Relaxed structures: amorphous SiO2/HfO2 with an oxide layer of 50% C and 50% Ga

Each slab has the added oxide between SiO2 below and HfO2 above. Learned potentials melted, quenched and relaxed it. DFT then relaxed only its middle, for up to 12 steps.

A slab (C4Ga4Hf24O110Si24), relaxed in r2SCAN:
166
Lattice="10.5 0 0 0 10.5 0 0 0 30" pbc="T T F"
O 9.98 6.447 5.438
O 8.835 9.25 5.459
O 1.002 4.284 5.784
O 8.344 1.584 5.865
Si 9.176 7.733 6.076
O 4.013 0.08 6.24
O 3.7 4.014 6.201
O 8.813 4.104 6.179
O 5.351 8.254 6.232
O 2.123 1.965 6.305
Si 10.143 5.045 6.278
O 7.734 7.048 6.269
Si 8.335 0.041 6.388
O 6.27 3.27 6.45
Si 2.203 3.553 6.61
Si 7.845 2.907 6.701
O 1.362 9.98 6.663
O 6.756 10.362 6.727
O 5.545 5.747 6.82
Si 2.582 0.539 6.892
Si 6.294 7.138 6.949
Si 5.262 9.753 6.856
Si 5.084 4.227 7.018
O 10.095 8.07 7.373
O 9.394 0.018 7.643
Si 0.196 9.522 7.729
O 10.331 5.324 7.881
O 1.98 3.914 8.198
O 7.871 2.614 8.316
O 4.989 9.603 8.443
O 2.798 0.661 8.491
O 6.611 7.559 8.497
O 4.756 4.007 8.587
Si 0.583 4.335 8.927
O 10.26 2.956 9.1
O 0.914 9.46 9.177
O 2.999 8.503 9.403
Si 5.84 8.611 9.444
Si 8.751 2.857 9.621
Si 2.378 10.005 9.589
O 3.394 5.835 9.687
Si 4.123 4.407 10.037
Si 3.47 7.308 10.344
O 6.976 9.433 10.251
O 0.536 5.093 10.357
O 8.512 4.217 10.474
O 3.238 3.209 10.636
O 5.026 7.779 10.576
O 8.615 1.677 10.697
O 2.588 0.174 11.023
O 5.169 4.825 11.261
Si 9.742 4.878 11.328
Ga 3.137 1.753 11.712
O 2.568 7.258 11.664
Si 7.643 9.344 11.695
O 9.212 9.857 11.677
O 9.15 6.252 11.894
Si 8.758 0.889 12.055
O 7.167 0.26 12.496
O 10.228 3.865 12.512
O 7.363 8.044 12.531
Si 5.299 5.194 12.84
O 4.56 1.443 12.852
Si 8.062 6.667 13.034
O 1.95 2.287 13.116
O 1.936 5.029 13.111
Si 2.573 6.53 13.099
O 6.817 5.655 13.163
Si 1.082 3.686 13.398
O 4.181 6.263 13.386
O 9.077 1.534 13.482
O 5.121 3.869 13.756
O 1.672 7.528 13.996
Si 4.925 2.33 14.105
Ga 7.616 0.766 14.336
O 8.898 6.832 14.38
Ga 0.059 7.36 14.804
O 8.295 9.614 14.816
O 3.801 9.307 14.883
O 6.267 1.787 14.997
O 0.853 3.37 14.977
Ga 2.03 2.006 15.218
O 3.91 2.223 15.415
O 0.802 6.013 15.834
C 3.164 8.9 15.758
C 9.15 9.694 15.785
O 10.12 8.886 15.876
O 1.798 0.695 16.411
O 8.97 0.157 16.619
C 0.38 5.186 16.683
O 2.542 8.502 16.665
O 5.631 10.367 16.945
O 9.637 5.051 16.973
Hf 5.368 1.984 17.072
O 5.477 3.904 17.404
O 1.285 4.562 17.368
C 5.879 9.485 17.822
O 5.017 8.605 18.142
Hf 1.773 0.355 18.331
O 3.767 1.571 18.308
O 7.128 1.692 18.356
O 7.061 9.47 18.395
O 0.158 1.663 18.515
O 7.22 6.776 18.511
O 0.293 6.919 18.619
O 0.127 9.689 18.563
Hf 8.908 0.344 18.721
Hf 5.68 5.372 18.796
Hf 8.987 5.743 18.826
O 3.757 6.237 18.753
Hf 1.868 5.555 19.071
O 7.588 4.396 19.337
O 2.339 9.216 19.594
O 10.364 4.571 19.747
O 2.271 3.822 19.953
Hf 0.288 8.282 20.05
Hf 3.793 2.443 20.147
Hf 7.022 2.663 20.122
O 5.225 3.864 20.075
Hf 3.953 8.049 20.054
Hf 7.134 8.159 20.148
Hf 0.392 2.757 20.151
O 8.843 9.405 20.182
O 1.978 1.348 20.485
O 8.939 1.715 20.451
O 5.597 6.609 20.571
O 1.947 6.861 20.637
O 9.002 6.873 20.562
O 5.474 9.152 20.592
O 5.484 1.422 20.657
O 0.238 2.635 22.239
O 3.737 2.633 22.242
O 7.241 2.638 22.244
O 3.752 7.887 22.25
O 0.243 7.884 22.251
O 7.247 7.889 22.254
O 0.243 0.11 22.433
O 3.743 0.111 22.439
O 7.243 0.115 22.446
O 0.243 5.363 22.437
O 3.743 5.364 22.437
O 7.243 5.365 22.444
Hf 1.992 1.229 22.724
Hf 5.492 1.229 22.73
Hf 8.994 1.23 22.727
Hf 1.994 6.48 22.732
Hf 5.494 6.481 22.736
Hf 8.995 6.483 22.737
Hf 0.241 3.893 23.822
Hf 3.739 3.894 23.823
Hf 7.241 3.894 23.828
Hf 0.245 9.147 23.829
Hf 3.744 9.145 23.831
Hf 7.245 9.147 23.835
O 1.99 2.604 24.192
O 5.49 2.604 24.197
O 8.992 2.605 24.196
O 1.996 7.855 24.201
O 5.495 7.857 24.206
O 8.995 7.856 24.209
O 1.992 5.043 24.253
O 5.489 5.043 24.259
O 8.994 5.044 24.257
O 1.991 10.297 24.255
O 5.491 10.297 24.259
O 8.998 10.298 24.256

A slab (C4Ga4Hf24O110Si24), relaxed in r2SCAN:
166
Lattice="10.5 0 0 0 10.5 0 0 0 30" pbc="T T F"
O 6.786 10.088 5.496
O 1.712 0.873 5.625
O 9.535 0.22 5.702
O 4.285 0.281 5.689
O 4.627 8.132 5.756
O 3.583 2.873 6.048
O 4.343 5.45 6.003
O 7.779 2.079 6.056
O 2.183 6.984 6.071
Si 5.308 9.598 6.107
Si 8.001 0.454 6.234
Si 3.167 1.306 6.257
Si 0.483 0.132 6.436
O 9.868 6.897 6.38
Si 3.774 6.914 6.467
O 8.024 4.979 6.647
O 0.832 9.074 6.71
Si 4.42 4.039 6.831
Si 0.841 7.464 6.859
Si 7.532 3.424 6.979
O 5.934 3.531 7.038
Si 8.569 6.41 7.27
O 7.524 7.674 7.512
O 5.565 9.463 7.704
O 7.997 10.326 7.763
O 0.487 0.898 7.883
O 3.092 1.121 7.862
O 3.866 6.94 8.112
O 8.294 2.97 8.331
O 3.903 4.361 8.345
Si 7.041 9.083 8.266
O 1.005 6.893 8.383
Si 1.804 0.98 8.828
O 9.058 6.115 8.78
Si 3.947 5.738 9.218
Si 10.35 6.73 9.536
O 1.97 10.065 9.58
Si 8.247 2.419 9.843
O 6.876 1.553 9.904
O 1.823 2.163 9.93
O 6.851 8.929 9.857
O 5.327 5.927 10.1
O 10.137 8.216 10.183
O 2.792 5.574 10.343
O 9.476 1.536 10.403
O 4.4 1.95 10.418
O 4.173 9.016 10.514
O 0.106 5.748 10.787
O 8.079 3.625 10.94
Si 2.767 9.701 10.933
Si 5.714 9.041 11.013
Si 5.789 1.476 11.071
Si 2.935 2.075 11.111
Si 0.261 8.666 11.627
Si 5.56 6.176 11.702
O 1.893 8.567 11.664
O 5.788 10.495 11.731
O 2.821 0.593 11.83
Si 2.874 5.055 11.892
Si 9.635 1.08 11.989
O 2.88 3.424 11.986
O 5.923 7.742 11.974
O 10.406 10.166 11.977
O 6.076 2.557 12.28
Si 7.244 3.752 12.315
O 6.724 5.268 12.353
Si 0.153 5.995 12.404
O 4.234 5.694 12.495
O 8.189 0.797 12.617
O 10.297 7.554 12.707
O 10.496 2.154 12.84
O 1.68 5.605 12.807
O 9.655 5.111 13.243
O 7.932 3.245 13.708
Ga 9.818 3.456 13.891
Ga 7.197 1.416 14.001
O 4.472 7.762 14.615
O 6.425 10.356 14.724
O 2.665 2.024 14.816
O 5.828 2.606 15.06
C 2.982 0.989 15.231
C 5.471 7.82 15.171
O 8.378 1.201 15.642
O 10.143 3.446 15.686
O 3.307 10.464 15.677
O 6.479 7.83 15.784
O 9.214 8.915 16.086
C 5.981 2.703 16.276
Hf 7.424 10.029 16.293
O 0.806 8.309 16.714
Hf 9.565 2.134 16.906
O 6.071 3.846 16.885
C 10.142 8.746 16.912
O 6.07 1.607 17.032
O 0.585 0.895 17.105
O 6.345 9.544 18.045
O 9.902 8.936 18.227
O 8.396 0.381 18.257
O 8.172 2.965 18.46
O 2.727 2.899 18.615
O 0.198 3.025 18.618
O 0.019 6.226 18.635
Hf 6.763 4.559 18.688
O 2.505 6.384 18.651
O 7.586 6.518 18.687
Hf 1.5 1.213 18.769
O 2.34 9.829 18.821
Hf 6.583 1.123 18.944
Hf 1.246 8.026 18.858
Hf 1.322 4.661 19.066
Ga 6.55 8.063 19.104
O 5.17 5.463 19.339
O 5.794 2.949 19.555
O 4.822 0.684 19.863
O 4.915 8.188 19.937
Hf 9.169 9.934 20.01
O 10.417 1.011 20.114
Hf 9.174 6.444 20.112
Hf 3.922 2.665 20.194
Hf 9.304 2.909 20.176
Hf 3.799 6.488 20.185
Ga 3.709 9.727 20.227
O 10.358 8.17 20.401
O 7.893 4.61 20.519
O 10.44 4.635 20.543
O 7.792 8.31 20.522
O 7.832 1.135 20.623
O 2.726 4.594 20.608
O 2.513 8.127 20.648
O 2.548 1.228 20.68
O 3.743 2.899 22.268
O 8.994 2.895 22.265
O 3.744 6.397 22.267
O 8.993 6.394 22.265
O 3.743 9.896 22.267
O 8.993 9.893 22.265
O 1.215 2.895 22.464
O 6.466 2.894 22.462
O 1.216 6.396 22.462
O 6.464 6.394 22.46
O 1.215 9.896 22.463
O 6.464 9.895 22.461
Hf 7.578 1.144 22.747
Hf 7.579 4.644 22.747
Hf 7.578 8.145 22.748
Hf 2.328 1.146 22.751
Hf 2.328 4.647 22.751
Hf 2.329 8.146 22.75
Hf 4.993 2.894 23.852
Hf 10.241 2.894 23.851
Hf 4.992 6.394 23.851
Hf 10.241 6.394 23.851
Hf 4.992 9.894 23.852
Hf 10.242 9.893 23.852
O 3.694 1.148 24.225
O 8.944 1.147 24.223
O 8.944 4.646 24.224
O 3.694 4.651 24.227
O 3.695 8.147 24.226
O 8.944 8.145 24.223
O 0.886 1.144 24.275
O 6.136 1.144 24.274
O 0.885 4.645 24.273
O 6.136 4.643 24.273
O 0.886 8.145 24.275
O 6.137 8.144 24.271

A slab (C4Ga4Hf24O110Si24), relaxed in r2SCAN:
166
Lattice="10.5 0 0 0 10.5 0 0 0 29" pbc="T T F"
O 10.209 9.089 5.128
O 7.659 10.104 5.118
O 9.969 1.146 5.215
O 5.818 1.536 5.233
O 5.078 9.391 5.193
O 4.571 6.675 5.309
O 2.568 8.235 5.328
O 1.618 2.688 5.479
Si 9.177 10.267 5.649
Si 6.171 0 5.694
O 4.926 4.071 5.68
O 2.42 5.132 5.72
Si 4.148 8.184 5.782
Si 1.2 8.951 5.842
O 7.561 3.459 5.868
O 1.77 10.483 5.854
Si 0.911 1.338 5.984
Si 6.017 2.934 6.072
Si 4.015 5.354 6.097
Si 1.333 4.062 6.313
O 10.188 4.301 6.32
Si 8.727 3.839 6.957
O 0.701 8.116 7.146
O 6.209 0.022 7.324
O 9.097 10.41 7.288
O 4.386 8.223 7.405
O 0.667 1.459 7.584
O 5.759 2.565 7.643
O 4.184 5.686 7.706
O 1.819 3.884 7.835
O 8.077 5.046 7.818
O 8.884 2.545 7.93
Si 9.695 1.157 8.174
Si 5.887 1.155 8.434
Si 4.749 7.035 8.466
O 6.361 6.863 8.675
Si 0.97 7.788 8.681
O 1.415 6.225 8.906
Si 7.348 5.683 9.123
O 2.231 8.752 9.063
Si 1.381 4.622 9.198
O 4.559 0.873 9.312
O 7.129 1.147 9.506
O 9.889 0.754 9.674
O 10.37 4.28 9.687
O 4.138 7.283 9.942
O 10.398 8.162 9.877
O 6.431 4.681 10.028
O 8.568 6.133 10.101
O 2.309 3.94 10.357
Si 3.032 8.362 10.42
Si 9.469 4.992 10.834
Si 4.352 0.552 10.894
Si 7.059 1.234 11.132
O 3.637 9.652 11.116
Si 10.104 0.906 11.237
Si 0.417 8.48 11.419
O 3.339 1.704 11.464
Si 2.144 2.781 11.468
O 8.431 3.982 11.541
Si 6.794 4.126 11.521
O 1.924 7.842 11.48
O 5.813 0.271 11.584
O 0.652 2.127 11.551
O 6.347 2.592 11.588
O 7.498 8.498 11.564
O 0.368 10.079 11.71
O 8.549 1.016 11.796
O 10.42 5.533 12.012
O 10.138 7.935 12.708
C 7.482 8.886 12.663
O 6.096 4.853 12.754
O 2.27 3.642 12.895
Si 9.861 6.437 13.268
O 8.275 6.379 13.492
O 7.462 9.312 13.751
C 2.83 3.401 14.02
O 4.062 3.002 14.112
Ga 6.795 5.622 14.216
O 5.52 7.046 14.336
O 0.016 6.035 14.685
O 4.662 9.033 14.836
O 9.909 0.586 15.101
O 2.186 3.531 15.113
C 5.322 7.951 15.188
C 8.811 0.798 15.386
O 7.702 1.034 15.7
O 7.507 4.92 15.779
Ga 9.108 6.046 15.843
Ga 3.747 2.695 15.956
O 8.45 7.689 16.229
O 3.457 0.961 16.315
O 5.668 7.896 16.414
Ga 4.612 9.994 16.414
O 3.901 3.467 17.543
O 9.33 5.409 17.554
Hf 7.421 8.165 17.73
O 6.02 10.127 17.668
O 8.857 2.616 17.819
O 3.5 9.449 17.802
O 6.306 2.704 17.884
O 8.6 9.9 17.894
O 1.307 2.696 17.965
Hf 7.589 4.397 18.012
O 1.132 6.263 18.009
O 3.605 6.309 17.955
O 0.985 9.645 17.959
Hf 2.137 0.832 18.13
O 6.648 6.226 18.177
Hf 7.569 1.091 18.313
Hf 2.34 4.608 18.327
Hf 2.277 7.898 18.442
O 8.941 7.814 19.21
O 3.707 1.084 19.322
Hf 10.152 2.725 19.388
Hf 4.913 2.843 19.376
Hf 10.054 6.114 19.35
Hf 5.016 6.27 19.412
Hf 10.004 9.659 19.393
Hf 4.852 9.735 19.473
O 8.883 4.41 19.698
O 6.187 8.176 19.736
O 0.972 0.925 19.833
O 8.972 1.004 19.777
O 6.203 4.432 19.826
O 3.674 4.493 19.791
O 6.205 0.974 19.892
O 0.957 4.454 19.858
O 0.895 7.982 19.928
O 3.671 8.018 19.864
O 5.05 2.735 21.535
O 10.3 2.733 21.531
O 5.053 6.234 21.534
O 10.305 6.236 21.534
O 5.053 9.737 21.536
O 10.303 9.738 21.534
O 2.328 2.735 21.733
O 7.579 2.734 21.731
O 2.332 6.233 21.732
O 7.581 6.235 21.729
O 2.331 9.735 21.732
O 7.58 9.735 21.738
Hf 1.218 0.984 22.017
Hf 6.468 0.984 22.02
Hf 1.218 4.485 22.018
Hf 6.467 4.484 22.018
Hf 1.22 7.984 22.018
Hf 6.469 7.984 22.02
Hf 3.803 2.734 23.122
Hf 9.055 2.733 23.119
Hf 3.805 6.233 23.121
Hf 9.054 6.233 23.119
Hf 3.805 9.735 23.121
Hf 9.057 9.733 23.122
O 2.66 0.985 23.544
O 5.101 0.986 23.493
O 7.911 0.986 23.546
O 10.353 0.985 23.491
O 2.659 4.485 23.547
O 5.101 4.483 23.491
O 7.909 4.484 23.542
O 10.35 4.484 23.489
O 2.661 7.985 23.543
O 5.102 7.983 23.492
O 7.911 7.982 23.546
O 10.352 7.986 23.49

A slab (C4Ga4Hf24O110Si24), relaxed in r2SCAN:
166
Lattice="10.5 0 0 0 10.5 0 0 0 30" pbc="T T F"
O 7.376 3.233 5.24
O 6.539 0.26 5.648
Si 7.037 1.801 6.025
O 9.09 5.178 6.14
O 6.461 5.6 6.194
Si 7.638 4.477 6.281
O 8.537 1.467 6.553
O 10.352 9.984 6.609
O 4.227 7.091 6.654
O 6.605 8.215 6.712
O 0.634 2.072 6.833
O 5.668 2.308 6.765
O 10.481 7.232 6.868
Si 6.073 9.755 6.864
Si 5.798 6.813 7.023
O 4.453 9.65 7.001
Si 9.944 0.983 7.139
O 2.06 8.692 7.135
O 3.15 3.108 7.23
O 0.946 4.693 7.241
Si 10.15 5.696 7.265
Si 0.469 8.68 7.385
Si 3.575 8.362 7.471
Si 1.544 3.213 7.571
O 7.687 3.846 7.779
Si 4.573 2.698 7.891
O 6.627 10.364 8.28
O 5.784 6.479 8.63
O 9.738 0.863 8.74
O 4.537 1.378 8.846
O 5.279 3.87 8.805
O 9.519 5.755 8.758
O 0.088 8.867 8.967
O 3.736 7.984 9.06
O 1.504 2.949 9.158
Si 6.876 3.673 9.163
Si 5.978 0.838 9.412
O 6.959 2.127 9.691
Si 10.488 10.293 9.691
O 1.518 0.318 9.817
Si 4.696 6.92 9.832
O 7.435 4.795 10.169
Si 8.881 5.547 10.225
Si 1.744 1.821 10.341
O 3.635 5.765 10.251
O 5.814 10.456 10.723
O 9.762 4.497 11.051
O 8.82 6.924 11.074
O 9.695 10.173 11.053
O 3.056 1.737 11.269
O 0.478 2.156 11.315
O 5.293 7.393 11.297
O 1.795 4.361 11.519
Si 3.312 4.966 11.598
O 4.461 3.802 11.703
Si 0.376 3.677 11.796
Si 6.124 0.201 12.285
Si 3.989 2.415 12.415
O 7.684 0.516 12.522
O 1.875 8.504 12.48
Si 9.132 10.304 12.538
Si 8.72 7.247 12.68
O 5.217 1.433 12.791
Si 5.712 7.722 12.875
O 3.258 5.727 13.01
O 5.759 9.337 13.032
O 7.171 7.035 13.089
O 9.086 8.781 13.069
O 10.438 3.527 13.395
O 10.086 0.718 13.472
O 9.754 6.304 13.464
C 1.71 8.088 13.55
O 3.222 2.825 13.769
O 4.85 7.299 14.184
Si 10.051 2.091 14.315
Ga 3.216 4.538 14.381
Ga 0.052 5.197 14.573
O 1.533 7.689 14.63
O 8.556 2.342 14.856
O 6.632 4.624 15.078
O 3.352 9.834 15.114
C 3.908 0.307 15.444
O 0.712 2.122 15.397
O 1.678 4.808 15.369
O 4.511 4.905 15.693
O 4.465 1.248 15.806
C 5.743 5.164 15.799
Ga 8.119 3.761 15.861
Ga 4.692 7.745 15.905
O 9.682 4.663 16.084
O 5.838 9.024 16.487
O 6.08 6.085 16.694
Hf 1.002 3.407 16.882
O 3.492 7.221 17.159
O 7.052 3.461 17.379
O 6.565 1.335 17.571
O 2.444 2.305 17.661
O 9.975 2.516 17.773
C 7.042 2.387 18.062
Hf 6.274 9.868 18.116
O 1.406 4.917 18.578
O 4.448 4.93 18.768
Hf 6.198 6.143 18.824
Hf 2.944 6.372 18.809
O 4.345 10.073 18.773
O 8.271 10.258 18.794
O 7.968 5.374 19.015
O 6.948 8.062 19
O 0.951 0.246 19.096
Hf 9.668 1.22 19.17
Hf 3.005 1.252 19.185
O 7.559 2.403 19.264
O 4.734 2.149 19.691
O 4.688 7.179 19.856
O 2.323 8.018 19.856
O 9.834 8.034 20.248
O 2.389 2.727 20.449
O 9.86 2.789 20.432
Hf 8.188 4.113 20.445
Hf 0.952 4.16 20.432
Hf 8.161 9.032 20.422
Hf 4.294 3.848 20.465
Hf 4.305 9.011 20.506
Hf 0.881 9.229 20.469
O 6.185 4.88 20.836
O 6.169 9.879 20.818
O 2.692 5.268 20.92
O 9.618 0.004 20.994
O 9.772 5.233 21.018
O 2.763 10.37 20.971
O 0.953 3.962 22.601
O 4.447 3.963 22.599
O 7.95 3.967 22.595
O 0.948 9.213 22.597
O 4.456 9.214 22.596
O 7.947 9.215 22.598
O 0.949 1.238 22.797
O 4.453 1.238 22.791
O 7.95 1.243 22.782
O 0.953 6.488 22.793
O 4.45 6.49 22.789
O 7.95 6.49 22.79
Hf 2.7 0.125 23.08
Hf 6.202 0.123 23.08
Hf 9.698 0.125 23.081
Hf 2.701 5.373 23.085
Hf 6.199 5.375 23.08
Hf 9.7 5.376 23.08
Hf 0.95 2.711 24.185
Hf 4.452 2.708 24.182
Hf 7.95 2.709 24.177
Hf 0.95 7.959 24.181
Hf 4.452 7.959 24.18
Hf 7.949 7.96 24.181
O 2.7 9.252 24.549
O 2.702 1.56 24.608
O 6.205 1.558 24.605
O 9.695 1.561 24.608
O 2.7 4.001 24.559
O 6.199 4 24.55
O 9.698 4.003 24.552
O 2.702 6.811 24.608
O 6.199 6.809 24.607
O 9.7 6.811 24.606
O 6.199 9.251 24.556
O 9.695 9.252 24.553

A slab (C4Ga4Hf24O110Si24), relaxed in r2SCAN:
166
Lattice="10.5 0 0 0 10.5 0 0 0 30" pbc="T T F"
O 6.931 1.698 5.47
O 6.355 4.455 5.7
O 7.755 9.486 5.694
O 8.863 3.273 5.819
O 6.727 7.056 5.969
Si 7.271 3.165 6.114
O 9.401 7.14 6.057
Si 6.895 0.259 6.272
O 0.881 2.665 6.307
O 5.298 10.439 6.274
O 4.234 6.1 6.384
Si 8.002 7.991 6.356
Si 5.842 5.8 6.515
O 1.516 6.285 6.523
O 3.029 1.208 6.892
O 3.01 3.944 6.915
Si 10.006 3.238 6.956
Si 2.876 5.554 7.108
Si 10.464 6.344 7.063
Si 2.219 2.569 7.226
O 10.113 4.796 7.402
Si 4.367 0.51 7.477
O 7.133 3.147 7.727
O 7.339 0.576 7.831
O 8.03 8.326 7.941
O 6.109 5.636 8.102
O 9.803 2.257 8.275
O 5.075 1.674 8.38
O 4.183 9.731 8.44
O 10.271 7.116 8.487
Si 6.678 1.872 8.597
O 2.779 5.827 8.708
O 1.797 2.549 8.806
Si 8.895 7.682 9.146
Si 6.366 6.503 9.446
Si 0.378 2.725 9.504
O 5.837 8.081 9.507
O 7.961 6.487 9.71
Si 4.505 9.014 9.849
O 0.702 4.293 10.017
Si 2.049 5.283 10.144
O 6.894 2.021 10.168
O 9.144 8.672 10.369
O 5.727 5.534 10.527
O 2.072 10.066 10.476
O 0.197 1.645 10.69
O 3.813 7.905 10.814
O 4.252 10.448 10.825
C 2.948 0.258 10.949
O 3.279 4.527 10.948
O 1.523 6.503 11.102
O 2.685 1.388 11.646
Si 4.759 4.828 11.57
Si 6.647 2.24 11.759
O 5.535 3.449 12.045
Si 9.157 8.471 11.976
Si 1.045 1.616 12.096
O 8.142 2.645 12.242
Si 4.199 7.644 12.386
O 0.246 8.572 12.355
O 6.21 0.85 12.481
Si 1.299 7.326 12.5
O 8.044 9.499 12.543
O 8.727 7.009 12.561
O 0.402 3.022 12.711
O 4.588 6.057 12.679
O 5.397 8.701 12.777
O 2.738 7.841 13.108
Si 6.556 9.878 13.129
Si 9.339 3.096 13.219
O 0.856 0.635 13.342
O 9.028 4.612 13.57
O 0.567 6.344 13.587
Si 9.455 6.145 13.736
O 9.233 2.143 14.548
O 6.625 9.975 14.71
Ga 0.369 1.103 15.037
O 3.824 10.373 15.09
O 4.36 3.928 15.249
O 8.887 6.503 15.195
C 5.164 4.744 15.329
O 5.984 5.579 15.395
O 9.601 10.009 15.581
C 3.818 9.433 15.746
O 1.245 10.075 15.861
C 0.189 9.397 16.063
Ga 7.737 9.973 16.12
Ga 8.963 2.496 16.422
O 3.843 8.461 16.407
O 0.302 2.286 16.53
O 0.154 8.291 16.645
O 7.621 1.224 16.825
Hf 7.805 6.155 16.765
O 7.472 8.258 16.794
O 8.045 4.045 16.989
O 6.212 6.479 18.201
O 5.472 3.938 18.345
O 2.168 3.961 18.347
O 9.029 6.623 18.342
O 5.415 1.435 18.463
O 2.191 1.494 18.477
Ga 0.641 2.669 18.54
Hf 7.104 2.651 18.514
O 2.094 6.815 18.523
O 2.048 9.292 18.491
O 9.109 9.397 18.532
O 9.246 2.064 18.61
O 5.547 9.11 18.593
Hf 0.361 8.175 18.778
Hf 3.718 8.199 18.816
Hf 3.799 2.824 18.874
Hf 7.37 8.244 18.887
O 0.171 4.289 19.694
Hf 2.021 5.351 19.845
O 7.481 4.287 19.852
Hf 5.674 5.403 19.861
Hf 2.041 0.222 20.013
Hf 5.557 0.156 20.02
Hf 9.151 0.399 19.96
Hf 9.106 5.443 20.047
O 3.837 4.357 20.219
O 7.284 1.642 20.326
O 4.079 6.869 20.278
O 0.319 9.583 20.265
O 3.777 9.571 20.288
O 7.367 9.689 20.299
O 0.425 1.605 20.434
O 0.287 6.817 20.393
O 3.848 1.605 20.492
O 7.375 6.85 20.456
O 2.115 0.464 22.09
O 5.618 0.465 22.09
O 9.113 0.459 22.087
O 2.11 5.713 22.088
O 5.616 5.715 22.085
O 9.119 5.708 22.086
O 2.116 2.989 22.279
O 5.615 2.991 22.276
O 9.115 2.984 22.282
O 2.115 8.239 22.279
O 5.615 8.241 22.277
O 9.117 8.236 22.279
Hf 0.366 1.871 22.571
Hf 3.865 1.874 22.571
Hf 7.364 1.871 22.572
Hf 0.365 7.119 22.572
Hf 3.864 7.125 22.569
Hf 7.364 7.123 22.567
Hf 2.115 4.457 23.67
Hf 5.615 4.458 23.667
Hf 9.115 4.456 23.67
Hf 2.116 9.706 23.672
Hf 5.616 9.707 23.67
Hf 9.115 9.705 23.67
O 0.363 0.496 24.042
O 3.865 0.499 24.042
O 7.366 0.498 24.046
O 0.362 5.747 24.047
O 3.863 5.749 24.038
O 7.365 5.75 24.038
O 0.366 3.306 24.097
O 3.866 3.308 24.096
O 7.362 3.308 24.097
O 0.366 8.555 24.098
O 3.866 8.557 24.098
O 7.364 8.557 24.093
